Cubic BaRaCaSeO6 from first principles

BaRaCaSeO6 was modelled from Ra2CaTeO6 (Fm-3m; itself a constructed crystal) by replacing 50% of the Ra by Ba in an ordered pattern, then replacing Te by Se.

Our DFT code relaxed the cell in r2SCAN, with our DFT code's soft PAW datasets, plane waves to 540 eV, Gaussian smearing of 0.02 eV. That geometry also served for the hybrid HSE06 (VASP). A copy was also relaxed with PBEsol (VASP).

Computing times, on virtual CPUs of a shared AMD EPYC server
Method | k-points | One run
r2SCAN (our DFT code) | 5×5×5 | 39 s on 1 CPU
PBEsol (VASP) | 5×5×5 | not given
r2SCAN+D3(BJ) (our DFT code) | 5×5×5 | 14 s on 1 CPU
DD-RSH-CAM (VASP) | 3×3×3 | not given
HSE06 (VASP) | 3×3×3 | not given
One run is the wall time to compute the 10-atom cell from scratch, at fixed geometry with those k-points, plus any analysis of its bands, orbitals and charges, which differs between methods. One run of DD-RSH-CAM (VASP) leaves out the run for its permittivity.

Spin-orbit coupling is left out of the properties listed below, though the crystal holds Ra.

The crystal is cubic (F-43m). Its primitive cell in extended XYZ format, in Å:
10
Lattice="0 4.1338 4.1338 4.1338 0 4.1338 4.1338 4.1338 0" pbc="T T T"
O 2.31 4.134 4.134
O 5.958 4.134 4.134
O 4.134 2.31 4.134
O 4.134 5.958 4.134
O 4.134 4.134 2.31
O 4.134 4.134 5.958
Ca 0 0 0
Se 4.134 4.134 4.134
Ba 2.067 2.067 2.067
Ra 6.201 6.201 6.201

Ca has 6 O at 2.31 Å; Se has 6 O at 1.82 Å.

At 0 K, r2SCAN finds no imaginary vibration at the zone centre.

Property | Method and value
Band gap (eV) | r2SCAN gives 2.89, HSE06 gives 4.07, PBEsol gives 2.20
Formation energy (eV/atom) | r2SCAN gives −2.331, PBEsol gives −2.269
Volume per atom (Å³) | r2SCAN gives 14.13, PBEsol gives 13.93
Mean static permittivity | r2SCAN gives 15.2, PBEsol gives 16.4
Bulk modulus (GPa) | PBEsol gives 120
Harmonic-mean electron mass (m_e) | r2SCAN gives 0.502, PBEsol gives 0.473

In r2SCAN the gap is direct; the valence edge is mainly O p; the conduction edge is mainly O p and Se s. The hybrid DD-RSH-CAM in the program VASP disagrees on the band gap, giving 5.76 eV. VdW-DF2 in the program VASP disagrees on the volume per atom, giving 15.38 Å³.